Relaxed structures from a DFT study of the aqueous cleavage of the Si-N bond of Si(NHSiH3)3-NH2 (a cluster model of silicon nitride) by water (helped by ethylenediamine); 3 further explicit waters

They can include metastable forms and fragments. Learned potentials proposed many of the starting structures.

The reactants' complex (2 C, 30 H, 6 N, 4 O and 4 Si atoms, singlet), relaxed in B3LYP-D4 in a continuum of water:
46
pbc="F F F"
Si -1.367 1.916 2.04
N -1.012 0.731 0.84
Si -2.075 -0.145 -0.194
N -2.76 0.988 -1.301
Si -2.034 2.468 -1.819
N -1.187 -1.323 -1.067
Si -1.115 -1.482 -2.781
N -3.299 -0.948 0.738
O 2.059 0.793 2.348
N 2.104 1.687 -0.238
C 1.989 0.719 -1.342
C 3.178 -0.229 -1.407
N 3.265 -1.113 -0.235
O -2.023 -1.931 3.127
O 1.113 -2.676 0.285
O 0.727 -1.602 2.801
H -1.174 1.412 3.426
H -2.788 2.307 1.875
H -0.512 3.124 1.894
H -0.07 0.343 0.895
H -3.697 0.797 -1.655
H -0.605 2.272 -2.165
H -2.088 3.538 -0.785
H -2.765 2.955 -3.017
H -0.506 -1.895 -0.552
H -2.464 -1.663 -3.377
H -0.295 -2.682 -3.09
H -0.495 -0.318 -3.468
H -3.994 -0.358 1.199
H -3.787 -1.714 0.271
H 1.892 1.575 2.892
H 2.087 1.127 1.393
H 1.3 2.318 -0.256
H 2.926 2.28 -0.382
H 1.065 0.142 -1.195
H 1.902 1.224 -2.32
H 4.105 0.361 -1.547
H 3.063 -0.86 -2.302
H 3.44 -0.567 0.611
H 4.071 -1.734 -0.332
H -1.063 -1.748 3.009
H -2.446 -1.62 2.29
H 1.411 -3.596 0.236
H 1.926 -2.109 0.051
H 1.141 -0.716 2.675
H 0.857 -2.051 1.932

The products' complex (2 C, 30 H, 6 N, 4 O and 4 Si atoms, singlet), relaxed in B3LYP-D4 in a continuum of water:
46
pbc="F F F"
Si 1.472 -2.08 1.947
N 0.142 -1.216 1.267
Si -0.298 -1.173 -0.411
N 1.22 -1.15 -1.245
Si 1.64 -2.119 -2.605
N -1.058 -2.636 -0.962
Si -2.443 -2.758 -1.976
N -0.73 1.477 3.449
O -1.312 0.037 -0.698
N -1.143 2.312 0.753
C -0.093 3.25 0.277
C 1.193 2.523 -0.104
N 1.832 1.738 0.955
O -3.62 -0.021 0.651
O 3.996 0.557 -0.251
O -1.21 1.25 -3.036
H 1.25 -2.206 3.411
H 2.771 -1.39 1.735
H 1.615 -3.446 1.371
H -0.591 -0.954 1.926
H 1.927 -0.47 -0.963
H 0.674 -1.996 -3.729
H 2.972 -1.671 -3.089
H 1.737 -3.569 -2.283
H -0.645 -3.521 -0.666
H -2.343 -1.859 -3.156
H -3.72 -2.416 -1.289
H -2.554 -4.161 -2.454
H -0.962 2.197 4.138
H -1.316 0.667 3.667
H -1.208 1.439 0.143
H 1.238 0.964 1.264
H -2.062 2.765 0.752
H -0.966 1.992 1.753
H -0.483 3.783 -0.602
H 0.09 3.986 1.074
H 1.907 3.283 -0.458
H 0.998 1.855 -0.956
H 4.119 -0.296 0.19
H 2.027 2.316 1.775
H -4.157 -0.746 0.3
H -2.776 -0.046 0.115
H 0.235 1.194 3.632
H 3.236 0.988 0.248
H -1.352 0.562 -3.701
H -1.246 0.762 -2.158

An intermediate (2 C, 30 H, 6 N, 4 O and 4 Si atoms, singlet), relaxed in B3LYP-D4 in a continuum of water:
46
pbc="F F F"
Si 2.223 0.572 -1.758
N 0.994 0.835 -0.57
Si -0.727 1.008 -1.012
N -1.142 2.172 -2.273
Si -1.632 3.806 -2.091
N -1.978 -0.063 -0.386
Si -2.872 -1.226 -1.271
N -0.983 2.171 0.408
O -0.627 0.819 2.791
N 1.861 -0.418 3.243
C 2.736 -0.963 2.2
C 2.093 -2.112 1.437
N 0.816 -1.725 0.779
O -0.368 -0.298 -2.295
O -1.431 -1.747 2.634
O 0.474 -2.791 -1.865
H 1.984 1.236 -3.065
H 2.512 -0.861 -2.015
H 3.481 1.156 -1.206
H 1.296 1.433 0.199
H -1.073 1.873 -3.244
H -0.617 4.682 -1.439
H -1.877 4.358 -3.452
H -2.89 3.981 -1.311
H -2.409 0.225 0.49
H -4.145 -1.463 -0.527
H -2.235 -2.563 -1.41
H -3.252 -0.791 -2.643
H -0.366 2.984 0.442
H -1.934 2.518 0.537
H 0.294 0.445 2.847
H -0.703 1.303 1.907
H 2.356 0.318 3.751
H 1.649 -1.14 3.937
H 3.694 -1.342 2.6
H 2.984 -0.15 1.499
H 2.784 -2.452 0.654
H 1.885 -2.963 2.102
H 0.006 -1.763 1.428
H 0.87 -0.756 0.37
H 0.14 -1.87 -2.076
H -0.629 -0.114 -3.205
H -2.266 -1.854 2.155
H -1.292 -0.763 2.701
H -0.302 -3.362 -1.963
H 0.614 -2.341 -0.033

An intermediate (2 C, 30 H, 6 N, 4 O and 4 Si atoms, singlet), relaxed in B3LYP-D4 in a continuum of water:
46
pbc="F F F"
Si 0.909 2.146 -1.38
N 0.262 1.17 -0.099
Si -1.388 0.502 -0.191
N -2.252 0.88 -1.654
Si -2.458 -0.22 -2.966
N -2.166 -0.109 1.259
Si -2.478 -1.803 1.484
N -2.015 2.412 0.499
O -0.381 0.375 3.57
N 1.762 -1.762 1.017
C 2.627 -2.38 0.001
C 2.658 -1.584 -1.297
N 1.372 -1.646 -2.01
O -0.964 -1.093 -0.664
O 1.054 2.393 2.277
O 3.179 0.479 1.919
H 0.066 3.357 -1.537
H 0.976 1.463 -2.7
H 2.288 2.56 -1.017
H 0.687 2.079 1.403
H -2.719 1.777 -1.766
H -3.233 -1.443 -2.627
H -3.23 0.509 -4.012
H -1.184 -0.661 -3.591
H -2.817 0.496 1.758
H -3.232 -2.465 0.39
H -3.337 -1.888 2.702
H -1.255 -2.591 1.768
H -1.696 3.179 -0.099
H -3.033 2.5 0.564
H 0.151 1.143 3.271
H -0.938 0.178 2.786
H 1.763 -2.331 1.866
H 0.79 -1.745 0.699
H 2.328 -3.423 -0.225
H 3.651 -2.424 0.406
H 2.878 -0.528 -1.071
H 3.492 -1.962 -1.917
H 1.224 -2.591 -2.372
H 0.925 0.43 0.149
H 2.605 -0.268 1.587
H -0.113 -1.244 -1.167
H -1.639 2.601 1.432
H 0.935 3.354 2.291
H 2.556 1.209 2.093
H 1.394 -1.034 -2.827

An intermediate (2 C, 30 H, 6 N, 4 O and 4 Si atoms, singlet), relaxed in B3LYP-D4 in a continuum of water:
46
pbc="F F F"
Si 1.526 2.306 0.582
N 0.475 1.007 -0.009
Si 1.111 -0.296 -1.513
N 2.545 -0.592 -0.561
Si 3.946 -1.433 -1.103
N -0.342 -1.212 -1.216
Si -0.733 -2.691 -1.994
N 0.981 1.067 -2.63
O -2.839 -0.466 0.581
N -2.575 0.386 3.154
C -1.278 1.026 3.435
C -0.15 0.007 3.529
N 0.059 -0.719 2.271
O 1.688 -1.404 -2.747
O -1.655 1.159 -3.482
O -2.339 1.852 -0.845
H 2.221 2.952 -0.553
H 2.508 1.711 1.514
H 0.716 3.321 1.298
H -0.44 1.385 -0.307
H 2.562 -0.336 0.422
H 4.561 -0.843 -2.32
H 4.954 -1.323 -0.008
H 3.762 -2.888 -1.357
H -1.044 -0.889 -0.551
H -2.056 -3.124 -1.457
H 0.218 -3.805 -1.731
H -0.888 -2.594 -3.472
H -0.687 1.071 -3.225
H 1.036 2.018 -2.27
H -3.737 -0.819 0.492
H -2.75 -0.197 1.554
H -3.322 1.082 3.21
H -2.787 -0.307 3.877
H -1.299 1.601 4.378
H -1.069 1.741 2.623
H 0.779 0.547 3.771
H -0.355 -0.675 4.379
H -0.732 -1.334 2.072
H 0.264 0.376 0.812
H -2.18 1.586 -1.778
H 1.417 -1.218 -3.656
H 1.578 1.014 -3.455
H -1.942 0.256 -3.683
H -2.583 1.019 -0.377
H 0.878 -1.324 2.344

An intermediate (2 C, 30 H, 6 N, 4 O and 4 Si atoms, singlet), relaxed in B3LYP-D4 in a continuum of water:
46
pbc="F F F"
Si 1.585 1.479 -0.996
N 0.56 0.662 0.22
Si -1.225 0.486 -0.211
N -1.682 1.336 -1.65
Si -1.909 0.552 -3.175
N -2.267 -0.198 1.004
Si -2.796 -1.85 0.932
N -1.471 2.291 0.789
O -0.495 0.002 3.526
N 1.379 -1.963 0.96
C 2.366 -2.721 0.175
C 2.438 -2.256 -1.275
N 1.134 -2.341 -1.947
O -1.069 -1.014 -1.002
O 1.033 1.923 2.502
O 1.022 4.447 1.781
H 1.146 2.887 -1.082
H 1.46 0.801 -2.3
H 2.979 1.406 -0.507
H 0.74 1.193 1.166
H -1.927 2.324 -1.627
H -2.991 -0.466 -3.185
H -2.315 1.624 -4.129
H -0.682 -0.078 -3.724
H -2.828 0.406 1.602
H -3.556 -2.224 -0.287
H -3.731 -2.016 2.083
H -1.697 -2.827 1.128
H -0.951 3.07 0.375
H -2.456 2.574 0.792
H 0.103 0.738 3.191
H -1.055 -0.199 2.753
H 1.597 -2.02 1.955
H 0.448 -2.37 0.853
H 2.159 -3.808 0.198
H 3.358 -2.576 0.627
H 2.771 -1.207 -1.306
H 3.216 -2.849 -1.791
H 0.836 -3.318 -2.008
H 0.947 -0.31 0.434
H 1.01 4.438 0.813
H -0.211 -1.435 -1.301
H -1.172 2.243 1.767
H 1.947 1.708 2.737
H 1.032 3.469 2.049
H 1.217 -2.013 -2.911
